Relaxed point defects in Ba2In2Si3O10S (Pca21)

Each is one defect in a periodic cell, named by the atoms that it adds and removes. Nearby atoms may have rearranged, and its site needn't be the most stable one. Unless it was free, the lattice is the bulk crystal's, which may come from another functional.

One Ba vacancy (Ba15In16O80S8Si24, charge -2), relaxed in r2SCAN:
143
Lattice="0 5.3066 -8.8117 0 -5.3066 -8.8117 -23.1236 0 0" pbc="T T T"
S -3.557 -0.036 -16.09
S -15.122 0.068 -16.103
O -20.879 -0.425 -14.859
O -9.085 0.4 -14.756
Ba -6.373 -0.763 -14.551
O -11.807 -1.267 -14.007
O -0.291 1.278 -14.044
O -8.858 -2.42 -13.585
Ba -2.136 -0.652 -13.233
Ba -13.814 0.695 -13.205
In -21.591 0.622 -13.112
In -10.077 -0.648 -13.021
O -4.708 0.412 -12.757
Si -16.237 -2 -12.696
Si -4.711 2.008 -12.728
O -16.12 -0.429 -12.592
O -17.647 -2.742 -12.363
O -6.131 -2.568 -12.432
O -6.124 2.744 -12.416
O -22.83 -0.904 -12.309
O -11.204 0.935 -12.3
O -17.627 2.597 -12.33
In -19.61 -2.405 -11.661
S -19.632 0.019 -11.701
S -8.001 -0.041 -11.675
In -19.577 2.851 -11.682
In -8.055 -2.915 -11.628
In -8.058 2.394 -11.625
O -3.747 -2.811 -11.475
O -15.206 -2.601 -11.494
O -3.727 2.505 -11.476
O -15.264 2.857 -11.428
O -1.19 -2.745 -11.338
O -12.672 -2.552 -11.29
O -1.17 2.564 -11.299
O -12.701 2.748 -11.3
O -21.684 -3.103 -11.216
Si -11.262 -3.347 -11.052
O -10.065 -2.219 -11.144
Si -22.852 -1.977 -11.104
Si -11.28 1.961 -11.061
O -21.662 2.219 -11.144
O -10.081 3.088 -11.144
Si -22.833 3.336 -11.056
Si -2.482 -3.311 -10.538
Si -14.012 -2.016 -10.522
Si -2.475 2.003 -10.52
Si -14.004 3.333 -10.506
O -13.986 -0.415 -10.371
O -2.491 0.405 -10.357
Ba -16.802 0.74 -10.226
Ba -5.181 -0.763 -10.139
O -19.042 2.428 -9.673
O -11.259 -4.072 -9.605
O -19.106 -2.72 -9.64
O -7.436 -2.559 -9.641
O -22.89 -1.279 -9.643
O -11.289 1.231 -9.616
O -7.44 2.752 -9.639
O -22.869 4.039 -9.596
O -14.185 -2.858 -9.151
O -2.714 -2.421 -9.196
O -2.711 2.896 -9.181
O -14.184 2.466 -9.146
Ba -9.418 -0.682 -8.809
Ba -20.955 0.651 -8.835
Ba -9.415 4.622 -8.802
Ba -20.86 -4.617 -8.739
In -13.063 -4.661 -8.596
In -1.499 -0.665 -8.643
In -13.091 0.622 -8.628
In -1.474 4.672 -8.626
O -18.47 4.838 -8.634
O -6.856 -4.9 -8.352
O -18.484 -0.373 -8.359
O -6.864 0.41 -8.354
Si -18.434 3.274 -8.409
Si -6.843 -3.304 -8.319
Si -18.439 -1.976 -8.341
Si -6.847 2.006 -8.319
O -16.956 -2.605 -8.224
O -5.432 -2.569 -7.999
O -17.017 2.559 -8.046
O -5.436 2.74 -7.996
O -0.367 -4.343 -7.918
O -11.868 -0.905 -7.859
O -0.408 0.925 -7.921
O -11.862 4.386 -7.862
S -15.104 0.031 -7.277
S -3.579 -0.04 -7.276
In -3.488 -2.905 -7.224
In -15.151 -2.463 -7.208
In -3.486 2.395 -7.223
In -15.113 2.924 -7.226
O -7.83 -2.812 -7.067
O -19.387 -2.477 -7.074
O -7.84 2.5 -7.071
O -19.425 2.849 -7.131
O -10.384 -2.741 -6.9
O -21.958 -2.55 -6.932
O -10.4 2.539 -6.891
O -21.953 2.638 -6.939
O -13.008 -3.107 -6.752
O -1.466 -2.18 -6.776
O -1.457 3.102 -6.753
Si -0.269 -3.313 -6.683
Si -11.846 -1.979 -6.653
Si -0.288 1.943 -6.679
O -13.034 2.217 -6.728
Si -11.848 3.325 -6.646
Si -20.67 3.306 -6.168
Si -9.084 -3.31 -6.115
Si -20.631 -1.993 -6.138
Si -9.087 1.993 -6.111
O -20.692 -0.386 -5.996
O -9.073 0.397 -5.938
Ba -17.938 0.802 -5.754
Ba -6.371 -0.764 -5.741
O -15.48 -2.616 -5.17
O -4.106 -2.56 -5.235
O -11.805 -1.27 -5.197
O -0.291 1.218 -5.232
O -15.672 2.573 -5.234
O -4.107 2.755 -5.239
O -20.544 -2.819 -4.755
O -8.854 -2.422 -4.772
O -20.425 2.431 -4.817
Ba -2.135 -0.684 -4.408
Ba -13.779 0.671 -4.4
In -10.07 -0.653 -4.211
In -21.613 0.624 -4.246
O -4.706 0.409 -3.958
Si -16.252 -1.973 -3.896
O -16.277 -0.367 -3.93
Si -4.714 2.005 -3.927
O -11.194 0.928 -3.479
O -22.826 -0.896 -3.45
S -19.601 0.024 -2.896
S -7.998 -0.047 -2.857
O -13.938 -0.375 -1.557
O -2.482 0.4 -1.551
Ba -5.174 -0.763 -1.326
Ba -16.778 0.773 -1.347

One Ba vacancy (Ba15In16O80S8Si24, charge -1, atomic moments summing to 0.7 μB), loosely relaxed in r2SCAN:
143
Lattice="0 5.3066 -8.8117 0 -5.3066 -8.8117 -23.1236 0 0" pbc="T T T"
S -3.533 -0.037 -16.103
S -15.143 0.075 -16.102
O -20.85 -0.421 -14.796
O -9.095 0.398 -14.76
Ba -6.381 -0.763 -14.554
O -0.316 1.288 -14.061
O -11.828 -1.263 -14.001
O -8.866 -2.419 -13.588
Ba -2.15 -0.659 -13.221
Ba -13.807 0.699 -13.206
In -21.639 0.685 -13.127
In -10.084 -0.647 -13.024
O -4.69 0.407 -12.764
Si -16.257 -1.992 -12.698
Si -4.699 2.003 -12.732
O -16.201 -0.412 -12.591
O -6.123 -2.574 -12.439
O -6.111 2.739 -12.416
O -17.654 -2.753 -12.343
O -22.76 -0.858 -12.264
O -11.223 0.926 -12.294
O -17.644 2.586 -12.321
S -19.462 0.002 -11.816
In -19.61 -2.51 -11.653
S -8.009 -0.04 -11.677
In -19.567 2.901 -11.664
In -8.053 -2.919 -11.635
In -8.056 2.398 -11.631
O -3.733 -2.814 -11.477
O -15.203 -2.571 -11.516
O -3.707 2.5 -11.483
O -15.272 2.858 -11.437
O -1.176 -2.703 -11.339
O -12.673 -2.542 -11.282
O -1.147 2.526 -11.301
O -12.711 2.749 -11.298
O -21.684 -3.098 -11.21
O -21.639 2.149 -11.165
O -10.089 3.087 -11.152
O -10.065 -2.227 -11.146
Si -22.841 -1.955 -11.081
Si -11.285 1.963 -11.061
Si -22.814 3.288 -11.061
Si -11.264 -3.349 -11.049
Si -2.465 -3.302 -10.543
Si -14.013 -2.008 -10.524
Si -2.465 1.989 -10.522
Si -14.013 3.333 -10.507
O -14.006 -0.408 -10.361
O -2.475 0.391 -10.359
Ba -16.722 0.745 -10.167
Ba -5.199 -0.767 -10.143
O -19.07 2.401 -9.674
O -11.268 -4.07 -9.601
O -19.17 -2.676 -9.627
O -7.429 -2.558 -9.65
O -22.861 -1.266 -9.618
O -11.293 1.243 -9.611
O -7.435 2.754 -9.647
O -22.831 3.996 -9.603
O -14.216 -2.869 -9.166
O -2.698 -2.425 -9.195
O -14.218 2.451 -9.156
O -2.688 2.884 -9.183
Ba -9.419 -0.688 -8.806
Ba -20.981 0.663 -8.77
Ba -9.424 4.615 -8.802
Ba -20.861 -4.626 -8.712
O -18.472 4.82 -8.689
In -13.062 -4.652 -8.592
In -1.503 -0.659 -8.635
In -13.076 0.632 -8.621
In -1.459 4.663 -8.645
O -6.857 -4.902 -8.354
O -18.51 -0.345 -8.385
O -6.865 0.411 -8.352
Si -18.438 3.26 -8.42
Si -6.85 -3.306 -8.323
O -16.964 -2.572 -8.266
Si -18.448 -1.949 -8.347
Si -6.855 2.008 -8.32
O -17.024 2.551 -8.053
O -5.441 -2.567 -7.992
O -5.445 2.746 -7.988
O -0.338 -4.354 -7.932
O -11.883 -0.912 -7.866
O -0.387 0.916 -7.891
O -11.887 4.386 -7.861
S -15.104 0.029 -7.261
S -3.573 -0.037 -7.272
In -3.499 -2.905 -7.233
In -15.16 -2.461 -7.216
In -3.496 2.404 -7.227
In -15.112 2.94 -7.227
O -7.848 -2.81 -7.08
O -19.359 -2.453 -7.056
O -7.86 2.503 -7.082
O -19.427 2.872 -7.131
O -10.4 -2.746 -6.898
O -21.94 -2.561 -6.917
O -10.418 2.545 -6.887
O -21.947 2.648 -6.917
O -13.024 -3.109 -6.76
O -1.454 -2.173 -6.8
O -1.451 3.11 -6.751
Si -0.271 -3.31 -6.706
Si -11.855 -1.98 -6.656
Si -0.292 1.953 -6.662
O -13.054 2.224 -6.723
Si -11.861 3.332 -6.64
Si -9.094 -3.312 -6.118
Si -20.616 -1.992 -6.129
Si -9.1 1.995 -6.114
Si -20.662 3.308 -6.146
O -20.69 -0.387 -5.977
O -9.093 0.398 -5.945
Ba -17.914 0.803 -5.766
Ba -6.385 -0.765 -5.738
O -15.517 -2.632 -5.181
O -4.087 -2.563 -5.237
O -11.828 -1.269 -5.2
O -0.298 1.235 -5.21
O -15.711 2.588 -5.242
O -4.085 2.757 -5.234
O -8.861 -2.423 -4.777
O -20.411 2.42 -4.807
O -20.511 -2.825 -4.744
Ba -2.145 -0.701 -4.397
Ba -13.762 0.68 -4.393
In -10.08 -0.654 -4.216
In -21.644 0.62 -4.247
O -4.69 0.405 -3.962
Si -16.266 -1.983 -3.901
O -16.298 -0.376 -3.934
Si -4.704 2.002 -3.929
O -22.786 -0.953 -3.462
O -11.211 0.922 -3.475
S -8.006 -0.05 -2.863
S -19.603 0.052 -2.886
O -2.431 0.407 -1.57
O -13.961 -0.376 -1.547
Ba -5.189 -0.766 -1.333
Ba -16.709 0.766 -1.334

One Si vacancy (Ba16In16O80S8Si23, charge -4), loosely relaxed in r2SCAN:
143
Lattice="0 5.3066 -8.8117 0 -5.3066 -8.8117 -23.1236 0 0" pbc="T T T"
S -3.496 -0.052 -16.141
S -15.065 0.053 -16.039
O -9.088 0.409 -14.801
O -20.69 -0.413 -14.736
Ba -6.261 -0.784 -14.609
Ba -18.14 0.749 -14.424
O -0.211 1.127 -14.21
O -11.785 -1.252 -14.008
O -20.562 2.439 -13.519
Ba -2.065 -0.449 -13.193
Ba -13.748 0.659 -13.164
In -10.03 -0.633 -13.054
In -21.647 0.665 -12.918
O -16.24 -0.48 -12.791
O -4.74 0.336 -12.833
Si -16.259 -2.076 -12.741
Si -4.813 1.93 -12.71
O -17.454 2.529 -12.682
O -6.293 2.616 -12.721
O -6.12 -2.59 -12.538
O -22.783 -1.052 -12.385
O -17.6 -2.875 -12.327
O -11.191 0.928 -12.301
O -1.835 2.269 -11.939
S -19.534 -0.211 -11.697
S -8.011 -0.054 -11.668
In -8.052 2.401 -11.65
In -7.988 -2.898 -11.649
O -15.162 -2.547 -11.561
In -19.61 -2.605 -11.546
O -3.819 -2.857 -11.389
O -15.255 2.873 -11.376
O -1.249 -2.716 -11.315
O -12.644 -2.568 -11.287
O -12.68 2.757 -11.322
O -10.029 -2.256 -11.151
Si -11.231 -3.368 -11.066
O -21.73 -3.159 -11.114
Si -22.882 -2.007 -11.098
O -21.955 1.542 -11.052
Si -11.254 1.971 -11.073
O -4.29 2.235 -11.147
O -10.063 3.094 -11.139
In -21.482 3.476 -11.121
Si -2.674 1.921 -10.66
Si -13.989 -2.004 -10.556
Si -2.501 -3.304 -10.484
Si -13.965 3.352 -10.502
O -13.93 -0.403 -10.434
O -2.594 0.339 -10.272
Ba -17.131 1.004 -10.335
Ba -5.086 -0.716 -10.126
O -22.925 -1.272 -9.656
O -7.393 2.776 -9.68
O -11.238 -4.094 -9.62
O -7.378 -2.545 -9.647
O -11.264 1.243 -9.628
O -18.895 -2.777 -9.534
O -19.27 2.653 -9.518
O -22.46 4.165 -9.399
O -2.619 2.911 -9.336
O -14.229 -2.851 -9.191
O -2.754 -2.413 -9.144
O -14.089 2.508 -9.131
Ba -20.977 0.626 -8.891
Ba -9.356 -0.68 -8.817
Ba -9.368 4.617 -8.803
In -1.233 4.591 -8.808
Ba -20.93 -4.533 -8.692
In -13.069 0.633 -8.675
In -13.033 -4.653 -8.606
In -1.497 -0.62 -8.63
O -6.85 -4.875 -8.355
O -6.853 0.439 -8.381
Si -6.808 -3.28 -8.306
O -18.349 -0.41 -8.273
Si -6.808 2.035 -8.349
Si -18.48 3.363 -8.314
O -18.439 4.969 -8.28
Si -18.376 -2.002 -8.205
O -16.975 2.7 -8.238
O -0.436 -4.208 -8.066
O -5.417 2.766 -7.961
O -5.412 -2.554 -7.92
O -11.857 -0.906 -7.925
O -11.846 4.398 -7.862
O -16.982 -2.756 -7.798
O -0.325 0.896 -7.842
S -15.125 0.08 -7.386
In -3.374 2.487 -7.268
In -15.133 2.889 -7.263
In -15.026 -2.38 -7.212
S -3.542 0.03 -7.225
In -3.448 -2.931 -7.139
O -7.829 -2.776 -7.081
O -7.858 2.529 -7.134
O -10.353 -2.733 -6.98
O -19.42 -2.475 -6.989
O -21.983 -2.477 -6.941
O -10.403 2.543 -6.903
O -21.831 2.66 -6.912
O -19.204 2.888 -6.877
O -1.345 3.198 -6.914
O -12.942 -3.123 -6.837
Si -0.275 -3.309 -6.741
O -1.473 -2.171 -6.728
Si -11.8 -1.973 -6.717
Si -0.216 2.02 -6.695
O -13.029 2.229 -6.707
Si -11.841 3.334 -6.648
Si -9.076 -3.299 -6.147
Si -9.07 2.007 -6.148
Si -20.588 3.304 -6.075
Si -20.7 -1.982 -6.031
O -9.061 0.408 -5.988
O -20.647 -0.373 -5.95
Ba -6.253 -0.748 -5.76
Ba -18.059 0.637 -5.62
O -11.778 -1.257 -5.267
O -15.701 2.502 -5.285
O -0.326 1.426 -5.208
O -4.002 2.739 -5.22
O -4.067 -2.581 -5.117
O -15.104 -2.474 -5.13
O -8.954 -2.441 -4.782
O -8.857 2.877 -4.796
O -20.407 2.381 -4.749
Ba -13.75 0.65 -4.456
Ba -1.972 -0.728 -4.334
In -10.039 -0.626 -4.262
In -21.668 0.72 -4.267
Si -16.109 -1.952 -3.94
O -16.167 -0.346 -3.901
O -4.707 0.395 -3.938
Si -4.665 1.993 -3.936
O -22.706 -0.892 -3.672
O -11.201 0.906 -3.495
S -7.991 -0.043 -2.875
S -19.602 -0.029 -2.779
O -13.902 -0.355 -1.551
O -2.451 0.402 -1.535
Ba -5.046 -0.693 -1.29
Ba -16.831 0.714 -1.298

One Si vacancy (Ba16In16O80S8Si23, charge -3, atomic moments summing to 0.8 μB), relaxed in r2SCAN:
143
Lattice="0 5.3066 -8.8117 0 -5.3066 -8.8117 -23.1236 0 0" pbc="T T T"
S -3.468 -0.084 -16.166
S -15.09 0.066 -16.034
O -9.11 0.414 -14.802
O -20.671 -0.435 -14.742
Ba -6.277 -0.802 -14.607
Ba -18.102 0.798 -14.455
O -0.273 1.086 -14.28
O -11.809 -1.233 -14.001
O -20.561 2.4 -13.542
Ba -2.116 -0.527 -13.204
Ba -13.736 0.698 -13.173
In -10.04 -0.627 -13.053
In -21.714 0.644 -13.096
O -16.275 -0.418 -12.777
O -4.74 0.325 -12.816
Si -16.288 -2.015 -12.747
Si -4.781 1.923 -12.714
O -17.462 2.56 -12.69
O -6.252 2.625 -12.7
O -6.11 -2.608 -12.528
O -22.778 -1.032 -12.39
O -17.656 -2.756 -12.308
O -11.204 0.937 -12.295
O -1.637 2.211 -11.84
In -7.994 -2.896 -11.658
S -8.014 -0.049 -11.673
In -8.043 2.408 -11.663
O -15.177 -2.51 -11.594
S -19.643 -0.068 -11.614
In -19.641 -2.537 -11.527
O -3.796 -2.892 -11.398
O -15.264 2.892 -11.38
O -1.232 -2.7 -11.308
O -12.661 -2.548 -11.279
O -12.687 2.775 -11.317
O -10.04 -2.248 -11.162
O -4.175 2.269 -11.196
Si -11.246 -3.354 -11.067
O -21.717 -3.124 -11.106
Si -22.882 -1.974 -11.091
O -21.663 1.39 -11.099
Si -11.259 1.984 -11.07
O -10.064 3.099 -11.142
In -21.252 3.43 -11.056
Si -14.01 -1.981 -10.565
Si -2.605 1.888 -10.644
Si -2.479 -3.335 -10.493
Si -13.973 3.372 -10.502
O -13.967 -0.381 -10.429
O -2.601 0.303 -10.261
Ba -17.048 1.001 -10.333
Ba -5.106 -0.747 -10.123
O -7.382 -2.552 -9.655
O -22.91 -1.232 -9.653
O -7.369 2.776 -9.699
O -11.255 -4.073 -9.617
O -18.884 -2.72 -9.551
O -11.278 1.261 -9.622
O -19.374 2.716 -9.57
O -22.391 4.036 -9.387
O -2.572 2.866 -9.308
O -14.278 -2.839 -9.207
O -2.748 -2.453 -9.151
O -14.117 2.522 -9.135
Ba -9.364 -0.681 -8.82
In -1.188 4.527 -8.835
Ba -9.377 4.614 -8.806
Ba -20.919 -4.519 -8.723
Ba -20.964 0.593 -8.7
In -13.077 0.659 -8.673
In -13.044 -4.634 -8.608
In -1.519 -0.646 -8.616
O -6.855 -4.886 -8.354
O -6.863 0.433 -8.384
Si -6.818 2.03 -8.356
Si -18.532 3.384 -8.359
Si -6.823 -3.29 -8.311
O -18.362 -0.378 -8.256
O -17.026 2.729 -8.31
O -18.48 4.986 -8.287
Si -18.379 -1.972 -8.201
O -0.399 -4.243 -8.132
O -5.425 2.752 -7.951
O -5.428 -2.565 -7.914
O -11.882 -0.887 -7.919
O -11.869 4.413 -7.857
O -17 -2.733 -7.774
O -0.328 0.849 -7.787
S -15.161 0.114 -7.397
In -3.388 2.46 -7.265
In -15.174 2.908 -7.283
In -3.469 -2.958 -7.156
In -15.03 -2.346 -7.218
S -3.534 0.007 -7.199
O -7.894 2.533 -7.165
O -7.851 -2.779 -7.096
O -10.374 -2.722 -6.972
O -19.443 -2.469 -7.015
O -21.992 -2.5 -6.945
O -10.438 2.546 -6.889
O -21.856 2.623 -6.855
O -19.251 2.846 -6.936
O -1.353 3.15 -6.856
Si -0.292 -3.335 -6.808
O -12.966 -3.102 -6.846
O -1.473 -2.198 -6.775
Si -11.814 -1.956 -6.713
O -13.071 2.259 -6.7
Si -0.237 1.97 -6.634
Si -11.867 3.352 -6.64
Si -9.09 2.013 -6.155
Si -9.091 -3.295 -6.149
Si -20.591 3.276 -6.075
Si -20.713 -1.995 -6.039
O -9.079 0.415 -5.991
O -20.654 -0.387 -5.941
Ba -6.274 -0.752 -5.76
Ba -18.027 0.666 -5.601
O -11.797 -1.248 -5.26
O -15.795 2.548 -5.306
O -4.004 2.725 -5.218
O -4.005 -2.62 -5.119
O -15.112 -2.421 -5.136
O -0.305 1.358 -5.147
O -8.947 -2.431 -4.788
O -8.856 2.887 -4.807
O -20.382 2.393 -4.727
Ba -13.752 0.68 -4.464
Ba -1.894 -0.83 -4.291
In -10.048 -0.618 -4.26
In -21.64 0.685 -4.217
Si -16.115 -1.918 -3.937
O -16.179 -0.311 -3.877
O -4.699 0.368 -3.943
Si -4.661 1.965 -3.937
O -22.571 -0.994 -3.592
O -11.225 0.914 -3.492
S -8.003 -0.04 -2.875
S -19.542 0.012 -2.778
O -2.386 0.369 -1.567
O -13.921 -0.336 -1.547
Ba -5.063 -0.71 -1.309
Ba -16.785 0.751 -1.281

One In vacancy (Ba16In15O80S8Si24, charge -3), loosely relaxed in r2SCAN:
143
Lattice="0 5.3066 -8.8117 0 -5.3066 -8.8117 -23.1236 0 0" pbc="T T T"
S -3.571 -0.039 -16.087
S -15.09 0.091 -16.064
O -20.79 -0.419 -14.759
O -9.065 0.423 -14.774
Ba -6.366 -0.758 -14.57
Ba -18.189 0.745 -14.41
O -0.323 1.232 -14.091
O -11.791 -1.241 -14.013
O -8.853 -2.399 -13.61
O -20.523 2.316 -13.627
Ba -2.086 -0.607 -13.239
Ba -13.756 0.691 -13.183
In -10.059 -0.624 -13.037
In -21.64 0.68 -12.936
O -16.218 -0.366 -12.765
O -4.725 0.352 -12.791
Si -16.213 -1.964 -12.727
Si -4.754 1.95 -12.737
O -17.428 2.56 -12.745
O -6.213 2.658 -12.66
O -17.617 -2.728 -12.556
O -6.176 -2.613 -12.564
O -22.817 -1.024 -12.372
O -11.179 0.962 -12.304
S -7.997 -0.04 -11.662
In -8.041 2.408 -11.654
In -8.054 -2.894 -11.644
In -19.592 -2.663 -11.63
S -19.659 -0.237 -11.642
O -1.326 -2.714 -11.38
O -15.313 -2.438 -11.388
O -1.488 2.718 -11.411
O -15.281 2.94 -11.351
O -3.913 -2.889 -11.346
O -12.729 -2.605 -11.331
O -4.038 2.378 -11.294
O -12.688 2.773 -11.309
O -10.091 -2.197 -11.176
O -22.152 1.826 -11.162
O -21.837 -3.26 -11.143
Si -11.28 -3.339 -11.085
Si -22.913 -2.051 -11.135
Si -11.261 1.991 -11.067
O -10.057 3.113 -11.148
Si -22.996 3.177 -11.139
Si -2.549 -3.31 -10.503
Si -14.008 -1.966 -10.522
Si -2.626 2.011 -10.506
Si -13.97 3.386 -10.488
O -13.854 -0.371 -10.427
O -2.502 0.419 -10.346
Ba -17.111 1.018 -10.321
Ba -5.14 -0.725 -10.127
O -7.376 -2.538 -9.667
O -22.933 -1.307 -9.696
O -7.329 2.773 -9.695
O -22.946 3.917 -9.686
O -11.239 -4.051 -9.634
O -18.922 -2.819 -9.581
O -11.248 1.268 -9.621
O -19.098 2.58 -9.476
O -2.746 -2.407 -9.168
O -14.159 -2.797 -9.14
O -14.103 2.542 -9.118
O -2.784 2.895 -9.15
Ba -20.944 0.762 -8.962
Ba -20.931 -4.748 -8.874
Ba -9.401 -0.669 -8.819
Ba -9.403 4.628 -8.815
In -13.066 0.665 -8.655
In -13.033 -4.62 -8.596
In -1.464 -0.663 -8.646
In -1.474 4.621 -8.642
O -6.864 -4.873 -8.352
O -18.425 -0.41 -8.351
O -6.861 0.438 -8.362
Si -6.823 -3.277 -8.32
Si -18.392 -2.004 -8.278
Si -6.827 2.034 -8.329
O -18.423 4.929 -8.261
Si -18.436 3.321 -8.23
O -0.381 -4.383 -7.962
O -16.972 2.631 -7.971
O -16.971 -2.714 -7.888
O -5.422 -2.555 -7.937
O -11.851 -0.874 -7.874
O -0.377 0.929 -7.92
O -5.447 2.76 -7.889
O -11.844 4.419 -7.858
S -15.138 0.094 -7.383
S -3.58 -0.041 -7.291
In -3.458 -2.906 -7.174
In -15.037 -2.367 -7.195
In -3.464 2.394 -7.169
In -15.068 2.93 -7.2
O -7.828 -2.769 -7.093
O -19.403 -2.498 -7.054
O -7.891 2.547 -7.149
O -10.343 -2.723 -6.964
O -21.971 -2.578 -7.004
O -21.93 2.71 -6.972
O -10.401 2.554 -6.904
O -19.311 2.874 -6.869
O -12.926 -3.124 -6.809
O -1.443 -2.19 -6.809
O -1.43 3.096 -6.765
Si -0.261 -3.352 -6.717
Si -11.797 -1.969 -6.69
Si -0.237 1.948 -6.679
O -12.995 2.218 -6.732
Si -11.836 3.347 -6.651
Si -9.067 -3.287 -6.139
Si -20.684 -2.075 -6.1
Si -9.083 2.02 -6.138
Si -20.685 3.296 -6.068
O -9.045 0.424 -5.963
O -20.719 -0.467 -5.949
Ba -6.355 -0.739 -5.766
Ba -18.028 0.658 -5.687
O -11.756 -1.276 -5.23
O -0.247 1.206 -5.245
O -15.413 2.643 -5.157
O -3.99 2.713 -5.152
O -3.964 -2.6 -5.131
O -15.03 -2.369 -5.105
O -8.883 -2.41 -4.789
O -20.586 2.369 -4.757
Ba -13.739 0.622 -4.452
Ba -2.098 -0.606 -4.444
In -10.043 -0.628 -4.234
In -21.596 0.508 -4.179
O -4.723 0.371 -3.957
Si -16.099 -1.899 -3.947
O -16.183 -0.292 -3.9
Si -4.731 1.969 -3.909
O -22.824 -1.066 -3.532
O -11.178 0.939 -3.512
S -7.985 -0.033 -2.856
S -19.533 0.061 -2.865
O -13.875 -0.322 -1.548
O -2.502 0.4 -1.52
Ba -5.14 -0.706 -1.284
Ba -16.81 0.733 -1.309

One In vacancy (Ba16In15O80S8Si24, charge -2, atomic moments summing to 0.7 μB), loosely relaxed in r2SCAN:
143
Lattice="0 5.3066 -8.8117 0 -5.3066 -8.8117 -23.1236 0 0" pbc="T T T"
S -3.548 -0.047 -16.07
S -15.091 0.089 -16.065
O -9.1 0.423 -14.777
O -20.719 -0.446 -14.702
Ba -6.362 -0.771 -14.559
Ba -18.131 0.847 -14.422
O -0.318 1.21 -14.068
O -11.811 -1.247 -14.009
O -20.484 2.324 -13.678
O -8.848 -2.401 -13.604
Ba -2.07 -0.672 -13.216
Ba -13.763 0.679 -13.186
In -10.067 -0.621 -13.037
In -21.639 0.716 -12.944
O -16.286 -0.379 -12.752
O -4.715 0.358 -12.795
Si -16.268 -1.979 -12.723
Si -4.753 1.955 -12.734
O -17.588 2.761 -12.687
O -6.206 2.669 -12.607
O -17.67 -2.767 -12.5
O -6.13 -2.57 -12.436
O -22.727 -1.054 -12.357
O -11.207 0.962 -12.311
S -19.6 -0.04 -11.653
S -8.015 -0.032 -11.667
In -8.062 2.412 -11.651
In -8.061 -2.888 -11.633
In -19.594 -2.401 -11.649
O -3.753 -2.831 -11.435
O -15.325 -2.455 -11.42
O -1.452 2.732 -11.396
O -15.321 2.954 -11.381
O -1.168 -2.812 -11.327
O -12.741 -2.586 -11.327
O -3.995 2.376 -11.308
O -12.732 2.764 -11.331
O -10.104 -2.18 -11.173
O -22.113 1.86 -11.165
O -10.095 3.129 -11.162
Si -11.287 -3.321 -11.077
O -21.639 -3.225 -11.129
Si -22.807 -2.066 -11.105
Si -11.289 2 -11.081
Si -22.974 3.201 -11.12
Si -2.473 -3.327 -10.51
Si -14.036 -1.97 -10.531
Si -2.595 2.003 -10.51
Si -14.004 3.381 -10.504
O -13.918 -0.373 -10.424
O -2.445 0.411 -10.361
Ba -17.02 1.014 -10.25
Ba -5.15 -0.748 -10.15
O -18.905 -2.883 -9.704
O -22.852 -1.318 -9.671
O -7.382 2.771 -9.684
O -22.921 3.925 -9.658
O -11.258 -4.031 -9.624
O -7.431 -2.539 -9.644
O -11.283 1.285 -9.63
O -19.038 2.612 -9.512
O -14.208 -2.824 -9.163
O -2.693 -2.421 -9.181
O -14.168 2.514 -9.147
O -2.755 2.876 -9.146
Ba -20.932 0.831 -8.949
Ba -20.927 -4.757 -8.803
Ba -9.406 -0.654 -8.816
Ba -9.403 4.633 -8.816
In -1.431 -0.676 -8.652
In -13.081 0.663 -8.668
In -13.033 -4.616 -8.596
In -1.481 4.62 -8.636
Si -18.424 -2.051 -8.369
O -18.449 -0.459 -8.437
O -6.865 0.429 -8.37
O -6.876 -4.881 -8.348
Si -6.845 -3.284 -8.317
Si -6.843 2.025 -8.335
Si -18.418 3.326 -8.228
O -18.402 4.932 -8.231
O -5.43 -2.564 -7.975
O -0.354 -4.404 -7.931
O -17.015 -2.744 -7.923
O -11.873 -0.873 -7.89
O -0.333 0.9 -7.888
O -16.978 2.602 -7.926
O -5.454 2.757 -7.93
O -11.855 4.421 -7.862
S -15.13 0.073 -7.353
S -3.559 -0.056 -7.31
In -3.482 -2.907 -7.191
O -19.495 -2.553 -7.2
In -15.063 -2.376 -7.224
In -3.485 2.378 -7.187
In -15.064 2.944 -7.202
O -7.83 -2.779 -7.071
O -7.888 2.532 -7.135
O -10.364 -2.709 -6.952
O -22.03 -2.531 -6.969
O -10.41 2.554 -6.894
O -21.93 2.707 -6.891
O -19.338 2.824 -6.915
O -12.962 -3.099 -6.801
O -1.477 -2.22 -6.785
Si -0.287 -3.361 -6.691
Si -11.818 -1.951 -6.69
O -13.016 2.233 -6.747
O -1.44 3.053 -6.738
Si -11.84 3.353 -6.653
Si -0.238 1.927 -6.65
Si -9.087 -3.286 -6.133
Si -20.686 -2.072 -6.15
Si -9.088 2.015 -6.13
O -20.638 -0.466 -5.958
O -9.067 0.418 -5.958
Si -20.649 3.272 -6.037
Ba -6.345 -0.747 -5.755
Ba -17.968 0.689 -5.732
O -11.79 -1.248 -5.233
O -0.219 1.187 -5.211
O -15.524 2.625 -5.18
O -4.066 2.733 -5.201
O -4.004 -2.583 -5.148
O -15.251 -2.527 -5.147
O -8.899 -2.409 -4.782
O -20.467 2.32 -4.726
Ba -13.712 0.695 -4.453
Ba -2.119 -0.627 -4.433
In -10.06 -0.625 -4.231
In -21.567 0.487 -4.217
Si -16.16 -1.86 -3.954
O -16.121 -0.253 -3.947
O -4.717 0.4 -3.936
Si -4.709 1.997 -3.901
O -22.799 -1.036 -3.51
O -11.187 0.951 -3.498
S -7.996 -0.025 -2.864
S -19.534 -0.168 -2.82
O -13.908 -0.33 -1.539
O -2.498 0.384 -1.521
Ba -5.16 -0.726 -1.288
Ba -16.756 0.707 -1.311
